Relaxed structures: Pnma NiGe(001) on P-6m2 NbN(10-10)

5 cells of NiGe(001) on 11 of NbN(10-10), with [1-10] along [2-423]; the film is strained by +3.8% and −1.4% in the plane and −1.3% along its normal. The learned potential PET-MAD placed the film on the substrate, for up to three pairs of terminations. DFT then relaxed up to 6 Å on each side of the interface, with the rest of the substrate held and the rest of the film rigid, and the same atoms of each slab alone.

The strained slab of Pnma NiGe(001) alone (40 Ge and 40 Ni atoms), relaxed in r2SCAN+rVV10:
80
Lattice="2.8728 5.8961 0 -11.491 8.8442 0 0 0 24" pbc="T T F"
Ge -8.886 7.868 6.825
Ge -2.597 7.985 6.84
Ge -4.912 10.492 6.992
Ge 0.396 1.615 7.066
Ge -1.28 4.736 7.119
Ni -6.978 6.786 7.548
Ni 0.875 3.942 7.585
Ni -5.524 4.337 7.58
Ni -0.619 7.026 7.627
Ni -8.819 10.117 7.583
Ni -2.962 5.968 8.086
Ni -10.769 8.37 8.13
Ni -4.527 8.434 8.124
Ni -6.518 11.775 8.07
Ni -1.319 2.642 8.223
Ge -3.532 3.433 8.503
Ge 1.296 6.099 8.534
Ge -6.851 9.132 8.471
Ge -8.716 12.132 8.73
Ge -5.158 6.257 8.77
Ge -7.876 6.54 9.717
Ge -1.482 6.587 9.748
Ge -9.522 9.47 9.741
Ge -3.244 9.501 9.748
Ge 0.152 3.565 9.786
Ni -5.521 10.062 10.242
Ni -0.311 1.184 10.278
Ni -2.086 4.225 10.255
Ni -7.21 13.017 10.344
Ni -3.717 7.165 10.35
Ni -6.07 5.689 10.974
Ni 0.272 5.662 10.967
Ni -7.756 8.594 10.975
Ni -1.441 8.636 10.974
Ni -9.501 11.547 10.977
Ge -2.062 2.154 11.546
Ge -3.799 5.103 11.581
Ge -5.514 8.064 11.583
Ge -7.234 10.967 11.572
Ge -8.968 13.934 11.586
Ge 0.549 1.797 12.555
Ge -1.175 4.745 12.555
Ge -9.219 7.693 12.555
Ge -2.899 7.693 12.555
Ge -4.622 10.641 12.555
Ni -5.241 4.175 13.162
Ni 1.079 4.175 13.162
Ni -6.965 7.123 13.162
Ni -0.645 7.123 13.162
Ni -8.689 10.071 13.162
Ni -1.191 2.715 13.84
Ni -2.915 5.663 13.84
Ni -10.959 8.611 13.84
Ni -4.639 8.611 13.84
Ni -6.362 11.559 13.84
Ge -3.443 3.298 14.371
Ge -5.167 6.247 14.371
Ge 1.154 6.247 14.371
Ge -6.89 9.194 14.371
Ge -8.614 12.143 14.371
Ge 0.229 3.616 15.484
Ge -7.815 6.564 15.484
Ge -1.495 6.564 15.484
Ge -9.538 9.512 15.484
Ge -3.218 9.512 15.484
Ni -0.281 1.26 15.965
Ni -2.005 4.208 15.965
Ni -3.729 7.157 15.965
Ni -5.452 10.105 15.965
Ni -7.176 13.053 15.965
Ni -5.947 5.731 16.57
Ni 0.373 5.731 16.57
Ni -7.67 8.679 16.57
Ni -1.35 8.679 16.57
Ni -9.394 11.627 16.57
Ge -2.074 2.126 17.095
Ge -3.798 5.074 17.095
Ge -5.522 8.022 17.095
Ge -7.245 10.97 17.095
Ge -8.969 13.918 17.095
